Relaxed surfaces of AsTlSe3 (R3m)

Miller indices refer to the conventional cell with roughly a = 3.9 Å, c = 28.2 Å. A slab's termination, or an adsorbate's site, needn't be the most stable one. Unless it was free, the lattice is the bulk crystal's, which may come from another functional.

A (11-20) slab (4 As, 12 Se and 4 Tl atoms), relaxed in RPBE with the first 10 atoms held:
20
Lattice="6.8234 0 0 2.2745 9.1938 0 0 0 20.3093" pbc="T T F"
Se 1.137 1.334 9.17
Se 5.686 4.009 9.17
Tl 3.412 5.517 9.17
Se 7.961 7.468 9.17
As 5.686 9.136 9.17
Se 4.549 1.334 11.14
Se 2.274 4.009 11.14
Tl 6.823 5.517 11.14
Se 4.549 7.468 11.14
As 2.274 9.136 11.14
Se 2.236 4.635 6.601
Tl 6.764 5.638 7.121
Se 4.752 7.395 7.209
Se 4.624 1.325 7.358
As 8.89 9.185 7.556
As 5.478 9.185 12.753
Se 1.212 1.325 12.952
Se 8.164 7.395 13.101
Tl 3.352 5.638 13.188
Se 5.647 4.635 13.708
